Relaxed structures: Fm-3m PbSe(110) on F-43m GaSb(110)

1 cell of PbSe(110) on 1 of GaSb(110), with [1-10] along [1-10]; the film is strained by −0.6% and −0.6% in the plane and +0.6% along its normal. The learned potential PET-MAD placed the film on the substrate, for up to three pairs of terminations. DFT then relaxed up to 6 Å on each side of the interface, with the rest of the substrate held and the rest of the film rigid, and the same atoms of each slab alone.

The interface (11 Ga, 11 Pb, 11 Sb and 11 Se atoms), relaxed in r2SCAN+rVV10:
44
Lattice="4.3202 0 0 0 6.1097 0 0 0 60.48" pbc="T T F"
Sb 2.155 1.736 7.28
Ga 4.313 0.458 8.06
Ga 2.165 3.026 9.618
Sb 0.003 4.568 9.746
Ga 0.003 0.015 11.889
Sb 2.163 1.552 11.853
Ga 2.16 3.055 14.035
Sb 0 4.582 14.035
Ga 0 0 16.195
Sb 2.16 1.527 16.195
Ga 2.16 3.055 18.355
Sb 0 4.582 18.355
Ga 0 0 20.515
Sb 2.16 1.527 20.515
Ga 2.16 3.055 22.675
Sb 0 4.582 22.675
Sb 2.156 1.52 24.824
Ga 4.316 6.107 24.841
Ga 2.153 3.025 26.987
Sb 4.313 4.542 26.981
Ga 4.312 0.048 29.058
Sb 2.152 1.618 29.192
Se 4.31 5.283 31.402
Pb 4.309 2.374 31.564
Pb 2.149 5.412 33.561
Se 2.15 2.296 33.668
Pb 4.308 2.334 35.846
Se 4.309 5.348 35.786
Se 2.149 2.308 37.992
Pb 2.149 5.362 37.992
Pb 4.309 2.308 40.178
Se 4.309 5.362 40.178
Se 2.149 2.308 42.365
Pb 2.149 5.362 42.365
Pb 4.309 2.308 44.551
Se 4.309 5.362 44.551
Se 2.149 2.308 46.738
Pb 2.149 5.362 46.738
Pb 4.31 2.338 48.829
Se 4.311 5.347 48.823
Se 2.15 2.304 51.231
Pb 2.146 5.375 51.24
Pb 4.311 2.487 53.169
Se 4.307 5.288 53.192

The strained slab of Fm-3m PbSe(110) alone (11 Pb and 11 Se atoms), relaxed in r2SCAN+rVV10:
22
Lattice="4.3202 0 0 0 6.1097 0 0 0 35.84" pbc="T T F"
Se 4.305 5.43 7.07
Pb 4.306 2.132 7.15
Pb 2.144 5.337 9.036
Se 2.145 2.313 9.079
Se 4.306 5.414 11.435
Pb 4.306 2.253 11.465
Se 2.146 2.315 13.549
Pb 2.146 5.37 13.549
Pb 4.306 2.315 15.735
Se 4.306 5.37 15.735
Se 2.146 2.315 17.922
Pb 2.146 5.37 17.922
Pb 4.306 2.315 20.108
Se 4.306 5.37 20.108
Se 2.146 2.315 22.295
Pb 2.146 5.37 22.295
Pb 4.307 2.346 24.387
Se 4.308 5.354 24.381
Se 2.147 2.311 26.789
Pb 2.143 5.382 26.798
Pb 4.308 2.494 28.727
Se 4.304 5.295 28.749
